Relaxed surfaces of Zr2Rh5Ga (P4/mmm)

Miller indices refer to the conventional cell with roughly a = 4.0 Å, c = 7.6 Å. A slab's termination, or an adsorbate's site, needn't be the most stable one. Unless it was free, the lattice is the bulk crystal's, which may come from another functional.

A (112) slab (5 Ga, 25 Rh and 10 Zr atoms), relaxed in r2SCAN:
40
Lattice="5.7177 0 0 0 9.4015 0 0 0 24.1591" pbc="T T F"
Ga 0 1.255 7.383
Zr 2.859 1.266 7.474
Rh 1.427 3.485 7.582
Rh 4.29 3.485 7.582
Zr 0 5.927 7.698
Rh 2.859 5.888 7.679
Rh 1.43 8.358 7.658
Rh 4.287 8.358 7.658
Rh 1.436 1.764 9.745
Rh 4.281 1.764 9.745
Rh 0 4.172 9.828
Zr 2.859 4.16 9.805
Zr 0 8.91 9.762
Ga 2.859 8.915 9.788
Rh 1.425 6.573 9.887
Rh 4.293 6.573 9.887
Rh 1.429 0.051 12.03
Rh 4.289 0.051 12.03
Zr 0 2.447 12.08
Rh 2.859 2.447 12.08
Rh 1.429 4.843 12.129
Rh 4.289 4.843 12.129
Ga 0 7.148 12.08
Zr 2.859 7.148 12.08
Rh 0 0.722 14.331
Rh 1.425 7.722 14.272
Rh 4.293 7.722 14.272
Zr 2.859 0.733 14.355
Rh 1.436 3.13 14.414
Rh 4.281 3.13 14.414
Zr 0 5.385 14.397
Ga 2.859 5.381 14.371
Rh 1.43 5.937 16.501
Rh 4.287 5.937 16.501
Zr 0 8.369 16.461
Rh 2.859 8.407 16.48
Rh 1.427 1.409 16.577
Rh 4.29 1.409 16.577
Zr 2.859 3.628 16.685
Ga 0 3.639 16.777

A (100) slab (3 Ga, 15 Rh and 6 Zr atoms), relaxed in r2SCAN with the first 8 atoms held:
24
Lattice="4.043 0 0 0 7.463 0 0 0 25.1075" pbc="T T F"
Zr 0 0 11.543
Rh 2.022 1.933 11.543
Zr 0 3.731 11.543
Rh 2.022 5.53 11.543
Rh 2.022 0 13.565
Rh 0 1.933 13.565
Ga 2.022 3.731 13.565
Rh 0 5.53 13.565
Zr 0 3.731 7.345
Rh 2.022 1.99 7.547
Rh 2.022 5.473 7.547
Zr 0 0 7.731
Rh 2.022 0 9.492
Rh 0 2.018 9.493
Ga 2.022 3.731 9.478
Rh 0 5.445 9.493
Zr 0 0 15.642
Rh 2.022 1.921 15.575
Zr 0 3.731 15.628
Rh 2.022 5.542 15.575
Rh 2.022 0 17.407
Rh 0 2.041 17.549
Rh 0 5.422 17.549
Ga 2.022 3.731 17.768

A (113) slab (12 Ga, 60 Rh and 24 Zr atoms), relaxed in r2SCAN:
96
Lattice="5.7177 0 0 0 22.7379 0 0 0 26.2599" pbc="T T F"
Zr 0 2.628 7.551
Ga 2.859 2.841 7.556
Rh 1.362 4.772 8.049
Rh 4.356 4.772 8.049
Rh 1.416 16.075 8.142
Rh 4.301 16.075 8.142
Rh 0 7.102 8.579
Zr 2.859 7.102 8.594
Zr 0 18.297 8.629
Rh 2.859 18.331 8.625
Rh 1.419 9.472 9.021
Rh 4.298 9.472 9.021
Rh 1.431 20.721 9.041
Rh 4.286 20.721 9.041
Zr 2.859 0.283 9.188
Ga 2.859 11.773 9.235
Ga 0 0.244 9.296
Zr 0 11.805 9.291
Rh 1.422 2.485 9.757
Rh 4.296 2.485 9.757
Rh 1.441 13.914 9.81
Rh 4.277 13.914 9.81
Rh 2.859 4.864 10.346
Zr 0 4.871 10.365
Rh 0 16.238 10.4
Zr 2.859 16.254 10.405
Rh 1.439 7.232 10.865
Rh 4.279 7.232 10.865
Rh 1.429 18.599 10.91
Rh 4.288 18.599 10.91
Ga 0 9.553 11.192
Zr 2.859 9.559 11.172
Zr 0 20.89 11.235
Ga 2.859 20.926 11.246
Rh 1.448 0.401 11.581
Rh 4.269 0.401 11.581
Rh 1.413 11.772 11.616
Rh 4.305 11.772 11.616
Rh 0 2.715 12.205
Zr 2.859 2.734 12.244
Zr 0 14.077 12.179
Rh 2.859 14.086 12.21
Rh 1.43 5.078 12.738
Rh 4.288 5.078 12.738
Rh 1.43 16.433 12.77
Rh 4.288 16.433 12.77
Zr 0 7.357 13.103
Ga 2.859 7.37 13.11
Ga 0 18.696 13.149
Zr 2.859 18.709 13.157
Rh 1.429 9.633 13.49
Rh 4.288 9.633 13.49
Rh 1.429 20.988 13.522
Rh 4.289 20.988 13.522
Zr 0 0.594 14.015
Rh 0 11.98 14.05
Rh 2.859 0.613 14.054
Zr 2.859 11.989 14.081
Rh 1.446 14.294 14.644
Rh 4.272 14.294 14.644
Rh 1.411 2.927 14.679
Rh 4.307 2.927 14.679
Ga 0 5.14 15.014
Zr 2.859 5.175 15.025
Zr 0 16.507 15.088
Ga 2.859 16.513 15.068
Rh 1.43 7.467 15.35
Rh 4.288 7.467 15.35
Rh 1.42 18.833 15.395
Rh 4.297 18.833 15.395
Zr 0 9.811 15.854
Rh 2.859 9.828 15.86
Rh 0 21.202 15.914
Zr 2.859 21.195 15.895
Rh 1.437 0.843 16.502
Rh 4.281 0.843 16.502
Rh 1.418 12.152 16.45
Rh 4.3 12.152 16.45
Ga 2.859 3.084 16.964
Ga 0 14.293 17.024
Zr 2.859 14.261 16.969
Zr 0 3.045 17.072
Rh 1.428 5.345 17.219
Rh 4.29 5.345 17.219
Rh 1.439 16.594 17.239
Rh 4.278 16.594 17.239
Rh 0 7.735 17.635
Zr 2.859 7.769 17.631
Zr 0 18.963 17.666
Rh 2.859 18.963 17.68
Rh 1.443 9.99 18.118
Rh 4.275 9.99 18.118
Rh 1.497 21.293 18.211
Rh 4.22 21.293 18.211
Ga 0 0.487 18.704
Zr 2.859 0.7 18.709

A (111) slab (8 Ga, 40 Rh and 16 Zr atoms), relaxed in r2SCAN:
64
Lattice="5.7177 0 0 0 15.9836 0 0 0 25.6787" pbc="T T F"
Rh 2.859 15.823 7.729
Zr 0 15.838 7.785
Rh 1.417 13.574 8.241
Rh 4.3 13.574 8.241
Rh 1.463 5.669 8.343
Rh 4.254 5.669 8.343
Ga 0 11.397 8.612
Zr 0 3.624 8.711
Ga 2.859 3.548 8.766
Zr 2.859 11.425 8.793
Rh 1.427 1.417 9.43
Rh 4.29 1.417 9.43
Rh 1.436 9.264 9.531
Rh 4.282 9.264 9.531
Rh 0 14.974 10.194
Zr 2.859 14.959 10.155
Zr 0 6.942 10.3
Rh 2.859 6.958 10.293
Rh 1.419 4.594 10.844
Rh 4.299 4.594 10.844
Rh 1.436 12.603 10.794
Rh 4.282 12.603 10.794
Ga 0 2.456 11.435
Zr 0 10.427 11.381
Zr 2.859 2.428 11.517
Ga 2.859 10.414 11.49
Rh 1.415 0.275 12.204
Rh 4.303 0.275 12.204
Rh 1.433 8.293 12.254
Rh 4.284 8.293 12.254
Zr 2.859 5.984 12.822
Rh 2.859 13.935 12.81
Rh 0 5.95 12.869
Zr 0 13.901 12.856
Rh 1.426 11.592 13.425
Rh 4.292 11.592 13.425
Rh 1.444 3.627 13.475
Rh 4.273 3.627 13.475
Ga 2.859 1.445 14.243
Zr 0 1.473 14.161
Ga 0 9.47 14.189
Zr 2.859 9.457 14.298
Rh 1.44 15.291 14.835
Rh 4.277 15.291 14.835
Rh 1.423 7.282 14.885
Rh 4.295 7.282 14.885
Rh 0 12.927 15.386
Zr 2.859 12.943 15.378
Zr 0 4.926 15.524
Rh 2.859 4.911 15.485
Rh 1.423 10.621 16.147
Rh 4.295 10.621 16.147
Rh 1.431 2.484 16.249
Rh 4.286 2.484 16.249
Ga 0 0.353 16.913
Zr 0 8.46 16.886
Zr 2.859 0.277 16.968
Ga 2.859 8.487 17.067
Rh 1.395 14.216 17.336
Rh 4.322 14.216 17.336
Rh 1.442 6.311 17.438
Rh 4.276 6.311 17.438
Zr 2.859 4.047 17.893
Rh 0 4.061 17.95
